Relaxed crystal structures

LaYTe3 (Cmcm), relaxed in r2SCAN+rVV10:
{"group": "Cmcm", "cell": {"a": 4.362, "b": 14.216, "c": 10.85}, "sites": [["La", "4c", 0, 0.25, 0.25], ["Y", "4a", 0, 0, 0], ["Te", "4c", 0, 0.9134, 0.25], ["Te", "8f", 0, 0.3549, 0.562]]}
